Relaxed structures from a DFT study of the aqueous equilibrium [SiO(OH)3]⁻ + C2H4O3 ⇌ [Si(C2H2O3)(OH)3]⁻ + H2O; ligand, in any protonation state: glycolate

They can include metastable forms and fragments. Learned potentials proposed many of the starting structures.

A dissolved species (2 C, 5 H, 6 O and 1 Si atoms, charge -1, singlet), relaxed in B3LYP-D4 in a continuum of water:
14
pbc="F F F"
Si -0.426 0.309 0.914
O -0.156 -1.179 0.17
C 0.508 -1.265 -1.07
C 0.965 0.124 -1.483
O 0.611 1.024 -0.631
O 1.599 0.336 -2.523
H -0.16 -1.669 -1.85
H 1.386 -1.93 -0.999
O 0.73 1.022 1.885
O -1.704 1.239 0.364
O -1.241 -0.342 2.256
H 1.417 1.493 1.393
H -1.521 1.721 -0.455
H -2.008 -0.885 2.03

A dissolved species (2 C, 5 H, 6 O and 1 Si atoms, charge -1, singlet), relaxed in B3LYP-D4 in a continuum of water:
14
pbc="F F F"
Si 0.34 0.863 -0.187
O 0.898 -0.642 0.344
C 0.014 -1.737 0.42
C -1.332 -1.308 -0.137
O -1.331 -0.066 -0.49
O -2.297 -2.072 -0.233
H 0.394 -2.592 -0.164
H -0.118 -2.07 1.465
O 0.295 1.305 -1.799
O -0.535 1.794 0.903
O 1.864 1.619 0.018
H -0.005 2.509 1.284
H 2.318 1.376 0.836
H -0.506 1.022 -2.26

A dissolved species (2 C, 5 H, 6 O and 1 Si atoms, charge -1, singlet), relaxed in B3LYP-D4 in a continuum of water:
14
pbc="F F F"
Si -0.447 0.309 0.686
O -0.035 -1.228 0.127
C 0.741 -1.368 -1.039
C 0.983 0.012 -1.628
O 0.459 0.94 -0.902
O 1.609 0.197 -2.676
H 0.223 -1.995 -1.785
H 1.715 -1.839 -0.816
O 0.699 1.203 1.526
O -1.801 1.139 0.148
O -1.248 -0.381 2.037
H 0.602 1.118 2.485
H -1.654 1.664 -0.652
H -1.846 0.228 2.491

A dissolved species (2 C, 5 H, 6 O and 1 Si atoms, charge -1, singlet), relaxed in B3LYP-D4 in a continuum of water:
14
pbc="F F F"
Si 0.306 0.622 0.499
O 0.533 -0.976 -0.012
C -0.424 -1.571 -0.858
C -1.572 -0.593 -1.036
O -1.36 0.513 -0.404
O -2.577 -0.842 -1.707
H 0.007 -1.804 -1.848
H -0.808 -2.51 -0.425
O 1.791 0.644 1.376
O 0.679 1.85 -0.587
O -0.6 1.025 1.85
H 2.536 0.235 0.916
H 1.539 2.254 -0.402
H -0.05 1.153 2.637

A dissolved species with 12 outer waters (2 C, 29 H, 18 O and 1 Si atoms, charge -1, singlet), relaxed in B3LYP-D4 in a continuum of water:
50
pbc="F F F"
Si 0.743 -0.602 0.174
O 1.748 -1.95 -0.085
C 2.718 -1.921 -1.112
C 2.649 -0.56 -1.78
O 1.718 0.171 -1.282
O 3.408 -0.2 -2.69
H 2.523 -2.705 -1.862
H 3.73 -2.079 -0.702
O 1.25 0.702 1.099
O -0.635 -0.432 -0.748
O -0.056 -1.325 1.489
H 2.008 1.244 0.757
H -0.566 -0.049 -1.658
H -0.744 -1.983 1.271
O 3.129 2.647 -2.433
H 2.16 2.811 -2.471
H 3.228 1.697 -2.658
O 0.133 -4.302 -0.066
H 0.727 -3.522 -0.058
H -0.691 -3.98 0.35
O -0.355 2.93 0.285
H -1.294 2.702 0.36
H 0.12 2.147 0.638
O 0.352 3.071 -2.364
H 0.046 3.921 -2.714
H 0.086 3.067 -1.408
O -2.224 -3.161 1.128
H -2.434 -2.943 2.068
H -2.71 -2.496 0.594
O -3.204 -0.946 -0.385
H -2.232 -0.723 -0.443
H -3.556 -0.368 0.309
O 3.328 2.268 0.304
H 3.296 3.133 0.74
H 3.282 2.464 -0.665
O -0.809 0.683 -3.212
H -1.79 0.719 -3.151
H -0.485 1.588 -3.003
O 0.465 1.623 3.584
H -0.217 2.284 3.394
H 0.737 1.285 2.696
O -0.259 -1.068 4.124
H -0.156 -0.099 4.214
H -0.091 -1.195 3.151
O -2.636 -2.428 3.787
H -3.4 -1.839 3.874
H -1.851 -1.861 3.991
O -3.573 0.412 -2.824
H -3.549 -0.06 -1.958
H -4.066 1.228 -2.649
